Relaxed structures from a DFT study of these cases:
- Ge in place of one Ru atom in the top plane of the Ru(10-11) surface
- Ge in place of one Ru atom 0.3 Å below the Ru(10-11) surface
- Ge in place of one Ru atom 2.3 Å below the Ru(10-11) surface
- Ge in place of one Ru atom 4.4 Å below the Ru(10-11) surface

They can include metastable forms, forms that only their symmetry keeps from distorting, and reference structures, such as a clean host or a free molecule. Many lattices were held, and may come from another functional. Learned potentials proposed many of the starting structures, and made any amorphous part.

A slab (1 Ge and 59 Ru atoms), relaxed in rev-vdW-DF2 with the first 20 atoms held:
60
Lattice="8.3445 0 0 -2.6488 7.9129 0 0 0 24.1" pbc="T T F"
Ru 7.756 1.501 5.5
Ru 5.557 3.083 5.5
Ru 3.358 4.666 5.5
Ru 1.16 6.248 5.5
Ru -1.039 7.831 5.5
Ru 4.023 0.952 5.843
Ru 1.825 2.535 5.843
Ru -0.374 4.117 5.843
Ru 5.772 5.7 5.843
Ru 3.573 7.283 5.843
Ru 5.997 1.376 7.556
Ru 3.798 2.958 7.556
Ru 1.6 4.541 7.556
Ru -0.599 6.123 7.556
Ru 5.547 7.706 7.556
Ru 2.264 0.827 7.899
Ru 0.066 2.41 7.899
Ru 6.212 3.992 7.899
Ru 4.013 5.575 7.899
Ru 1.814 7.158 7.899
Ru 4.24 1.251 9.62
Ru 2.038 2.831 9.619
Ru -0.16 4.418 9.62
Ru 5.987 5.994 9.616
Ru 3.783 7.58 9.616
Ru 0.504 0.701 9.966
Ru 6.651 2.285 9.962
Ru 4.451 3.867 9.957
Ru 2.254 5.448 9.957
Ru 0.055 7.033 9.962
Ru 2.479 1.119 11.662
Ru 0.274 2.706 11.662
Ru 6.43 4.293 11.667
Ru 4.223 5.867 11.669
Ru 2.03 7.459 11.667
Ru 7.089 0.575 12.006
Ru 4.887 2.164 12.025
Ru 2.693 3.742 12.024
Ru 0.5 5.321 12.025
Ru -1.705 6.904 12.006
Ru 0.705 0.979 13.715
Ru 6.867 2.571 13.754
Ru 4.664 4.166 13.762
Ru 2.47 5.745 13.762
Ru 0.258 7.328 13.754
Ru 3.148 2.024 14.048
Ru 0.921 3.627 14.048
Ru 5.325 0.446 14.097
Ru -1.267 5.191 14.097
Ru 4.879 6.779 14.08
Ru 7.328 0.904 15.742
Ru -1.468 7.235 15.742
Ru 5.134 2.483 15.75
Ru 2.933 4.075 15.778
Ru 0.725 5.656 15.75
Ru 3.583 0.333 16.049
Ru -0.821 3.502 16.049
Ru 5.333 5.065 16.024
Ru 3.11 6.664 16.023
Ge 1.41 1.958 16.179

A slab (1 Ge and 59 Ru atoms), relaxed in rev-vdW-DF2 with the first 20 atoms held:
60
Lattice="8.3445 0 0 -2.6488 7.9129 0 0 0 24.1" pbc="T T F"
Ru 7.756 1.501 5.5
Ru 5.557 3.083 5.5
Ru 3.358 4.666 5.5
Ru 1.16 6.248 5.5
Ru -1.039 7.831 5.5
Ru 4.023 0.952 5.843
Ru 1.825 2.535 5.843
Ru -0.374 4.117 5.843
Ru 5.772 5.7 5.843
Ru 3.573 7.283 5.843
Ru 5.997 1.376 7.556
Ru 3.798 2.958 7.556
Ru 1.6 4.541 7.556
Ru -0.599 6.123 7.556
Ru 5.547 7.706 7.556
Ru 2.264 0.827 7.899
Ru 0.066 2.41 7.899
Ru 6.212 3.992 7.899
Ru 4.013 5.575 7.899
Ru 1.814 7.158 7.899
Ru 4.238 1.251 9.62
Ru 2.041 2.835 9.626
Ru -0.16 4.416 9.62
Ru 5.988 5.996 9.613
Ru 3.785 7.582 9.613
Ru 0.509 0.708 9.961
Ru 6.653 2.287 9.96
Ru 4.452 3.864 9.957
Ru 2.251 5.449 9.957
Ru 0.057 7.035 9.96
Ru 2.481 1.126 11.664
Ru 0.28 2.71 11.664
Ru 6.415 4.286 11.679
Ru 4.231 5.878 11.663
Ru 2.028 7.444 11.679
Ru 7.096 0.583 12.012
Ru 4.893 2.155 12.016
Ru 2.695 3.745 12.012
Ru 0.49 5.324 12.016
Ru -1.7 6.915 12.012
Ru 4.658 4.178 13.722
Ru 2.482 5.744 13.722
Ru 0.72 1 13.759
Ru 6.848 2.577 13.762
Ru 0.269 7.312 13.762
Ru 5.33 0.444 14.091
Ru 3.114 2.014 14.064
Ru 0.921 3.592 14.064
Ru -1.271 5.195 14.091
Ru 4.883 6.785 14.058
Ru 7.304 0.913 15.756
Ru 5.127 2.492 15.763
Ru 0.735 5.653 15.763
Ru -1.453 7.217 15.756
Ru 3.581 0.308 16.031
Ru 1.356 1.884 16.039
Ru -0.845 3.494 16.031
Ge 2.893 4.019 15.961
Ru 5.291 5.127 16.042
Ru 3.181 6.645 16.042

A slab (1 Ge and 59 Ru atoms), relaxed in rev-vdW-DF2 with the first 20 atoms held:
60
Lattice="8.3445 0 0 -2.6488 7.9129 0 0 0 24.1" pbc="T T F"
Ru 7.756 1.501 5.5
Ru 5.557 3.083 5.5
Ru 3.358 4.666 5.5
Ru 1.16 6.248 5.5
Ru -1.039 7.831 5.5
Ru 4.023 0.952 5.843
Ru 1.825 2.535 5.843
Ru -0.374 4.117 5.843
Ru 5.772 5.7 5.843
Ru 3.573 7.283 5.843
Ru 5.997 1.376 7.556
Ru 3.798 2.958 7.556
Ru 1.6 4.541 7.556
Ru -0.599 6.123 7.556
Ru 5.547 7.706 7.556
Ru 2.264 0.827 7.899
Ru 0.066 2.41 7.899
Ru 6.212 3.992 7.899
Ru 4.013 5.575 7.899
Ru 1.814 7.158 7.899
Ru 4.227 1.247 9.631
Ru 2.045 2.841 9.622
Ru -0.159 4.404 9.631
Ru 5.981 5.996 9.607
Ru 3.787 7.575 9.607
Ru 0.507 0.704 9.958
Ru 6.651 2.281 9.959
Ru 4.455 3.868 9.963
Ru 2.254 5.452 9.964
Ru 0.052 7.031 9.959
Ru 2.488 1.129 11.656
Ru 0.281 2.718 11.656
Ru 6.426 4.285 11.67
Ru 4.232 5.879 11.672
Ru 2.024 7.454 11.67
Ru 7.079 0.567 11.997
Ru 4.897 2.166 12.015
Ru 2.699 3.749 12.024
Ru 0.5 5.332 12.015
Ru -1.709 6.893 11.997
Ge 0.704 0.978 13.734
Ru 6.842 2.595 13.764
Ru 4.681 4.155 13.763
Ru 2.455 5.757 13.762
Ru 0.29 7.311 13.764
Ru 5.344 0.449 14.083
Ru 3.137 2.045 14.097
Ru 0.944 3.623 14.097
Ru -1.27 5.21 14.083
Ru 4.853 6.742 14.079
Ru 7.33 0.927 15.749
Ru -1.447 7.245 15.749
Ru 5.13 2.47 15.761
Ru 2.905 4.035 15.761
Ru 0.715 5.648 15.76
Ru 3.594 0.311 16.033
Ru -0.845 3.506 16.033
Ru 5.323 5.082 16.041
Ru 3.13 6.66 16.041
Ru 1.387 1.926 16.07

A slab (1 Ge and 59 Ru atoms), relaxed in rev-vdW-DF2 with the first 20 atoms held:
60
Lattice="8.3445 0 0 -2.6488 7.9129 0 0 0 24.1" pbc="T T F"
Ru 7.756 1.501 5.5
Ru 5.557 3.083 5.5
Ru 3.358 4.666 5.5
Ru 1.16 6.248 5.5
Ru -1.039 7.831 5.5
Ru 4.023 0.952 5.843
Ru 1.825 2.535 5.843
Ru -0.374 4.117 5.843
Ru 5.772 5.7 5.843
Ru 3.573 7.283 5.843
Ru 5.997 1.376 7.556
Ru 3.798 2.958 7.556
Ru 1.6 4.541 7.556
Ru -0.599 6.123 7.556
Ru 5.547 7.706 7.556
Ru 2.264 0.827 7.899
Ru 0.066 2.41 7.899
Ru 6.212 3.992 7.899
Ru 4.013 5.575 7.899
Ru 1.814 7.158 7.899
Ru 4.233 1.253 9.619
Ru 2.049 2.842 9.593
Ru -0.155 4.429 9.593
Ru 5.991 5.993 9.62
Ru 3.794 7.589 9.629
Ru 0.498 0.685 9.954
Ru 6.638 2.272 9.955
Ru 4.455 3.877 9.962
Ru 2.26 5.457 9.964
Ru 0.064 7.038 9.962
Ru 2.501 1.108 11.681
Ge 0.288 2.718 11.667
Ru 6.403 4.305 11.681
Ru 4.24 5.864 11.668
Ru 2.017 7.464 11.668
Ru 7.084 0.566 12.008
Ru 4.898 2.163 12.02
Ru 2.713 3.756 12.029
Ru 0.503 5.347 12.028
Ru -1.701 6.913 12.021
Ru 0.728 0.983 13.784
Ru 6.85 2.583 13.785
Ru 4.675 4.163 13.772
Ru 2.462 5.737 13.753
Ru 0.267 7.336 13.773
Ru 5.325 0.439 14.085
Ru 3.127 2.026 14.09
Ru 0.947 3.632 14.106
Ru -1.267 5.188 14.09
Ru 4.874 6.77 14.085
Ru 7.316 0.887 15.744
Ru 5.138 2.482 15.737
Ru -1.473 7.242 15.737
Ru 2.931 4.067 15.764
Ru 0.73 5.651 15.764
Ru 3.576 0.331 16.043
Ru 5.327 5.075 16.042
Ru 3.117 6.648 16.038
Ru 1.374 1.911 16.051
Ru -0.821 3.489 16.051
